Relaxed crystal structures

Li3(CN2)(N3) (Cm), relaxed in r2SCAN:
{"group": "Cm", "cell": {"a": 12.435, "b": 3.604, "c": 6.767, "beta": 136.05}, "sites": [["Li", "2a", 0, 0, 0], ["Li", "2a", 0.3475, 0, 0.1255], ["Li", "2a", 0.6745, 0, 1.0833], ["N", "2a", 0.2489, 0, 0.2675], ["C", "2a", 0.3475, 0, 0.5308], ["N", "2a", 0.4447, 0, 0.7901], ["N", "2a", 0.578, 0, 0.4124], ["N", "2a", 0.6732, 0, 0.6582], ["N", "2a", 0.7721, 0, 0.911]]}

Li3(CN2)(N3) (P-1), relaxed in r2SCAN:
{"group": "P-1", "cell": {"a": 6.438, "b": 3.561, "c": 5.103, "alpha": 104.94, "beta": 71.5, "gamma": 73.4}, "sites": [["Li", "1a", 0, 0, 0], ["Li", "2i", 0.3714, 0.2988, -0.0298], ["C", "1h", 0.5, 0.5, 0.5], ["N", "2i", 0.5722, 0.3048, 0.2301], ["N", "1g", 0, 0.5, 0.5], ["N", "2i", 0.0209, 0.5496, 0.2766]]}

Li3(CN2)(N3) (Cm), relaxed in r2SCAN:
{"group": "Cm", "cell": {"a": 9.832, "b": 3.547, "c": 7.069, "beta": 111.96}, "sites": [["Li", "2a", 0.5, 0, 0.015], ["Li", "2a", -0.0233, 0, 0.2569], ["Li", "2a", 0.4701, 0, 0.5337], ["N", "2a", 0.1084, 0, 0.104], ["C", "2a", 0.2416, 0, 0.1614], ["N", "2a", 0.3772, 0, 0.2205], ["N", "2a", 0.0917, 0, 0.5804], ["N", "2a", 0.2209, 0, 0.6465], ["N", "2a", 0.3484, 0, 0.7116]]}

BeCN2 (I-4m2), relaxed in PBE:
{"group": "I-4m2", "cell": {"a": 2.999, "c": 8.596}, "sites": [["Be", "2c", 0, 0.5, 0.25], ["C", "2a", 0, 0, 0], ["N", "4e", 0, 0, 0.143]]}

CuCN2 (Cmcm), relaxed in r2SCAN:
{"group": "Cmcm", "cell": {"a": 2.957, "b": 6.301, "c": 9.376}, "sites": [["Cu", "4a", 0, 0, 0], ["C", "4c", 0, 0.3932, 0.25], ["N", "8f", 0, 0.3845, 0.1193]]}

BeCN2 (Cmc21), relaxed in r2SCAN:
{"group": "Cmc2_1", "cell": {"a": 2.994, "b": 9.303, "c": 5.422}, "sites": [["Be", "4a", 0, 0.0838, 0], ["N", "4a", 0, 0.6772, 0.9384], ["C", "4a", 0, 0.8063, 0.8965], ["N", "4a", 0, 0.9316, 0.8313]]}

BeCN2 (Fdd2), relaxed in r2SCAN:
{"group": "Fdd2", "cell": {"a": 4.953, "b": 6.979, "c": 8.835}, "sites": [["Be", "8a", 0, 0, 0], ["C", "8a", 0, 0, 0.6118], ["N", "16b", 0.2633, 0.0475, 0.1202]]}

Li3(CN2)(N3) (R3m), relaxed in r2SCAN:
{"group": "R3m", "cell": {"a": 3.477, "c": 30.332}, "sites": [["C", "3a", 0, 0, 0], ["N", "3a", 0, 0, 0.04], ["N", "3a", 0, 0, 0.9589], ["Li", "3a", 0, 0, 0.3955], ["N", "3a", 0, 0, 0.4638], ["N", "3a", 0, 0, 0.5015], ["N", "3a", 0, 0, 0.5413], ["Li", "3a", 0, 0, 0.6176], ["Li", "3a", 0, 0, 0.8956]]}

ZnCN2 (R-3m), relaxed in PBE:
{"group": "R-3m", "cell": {"a": 3.29, "c": 14.073}, "sites": [["Zn", "3a", 0, 0, 0], ["C", "3b", 0, 0, 0.5], ["N", "6c", 0, 0, 0.4123]]}
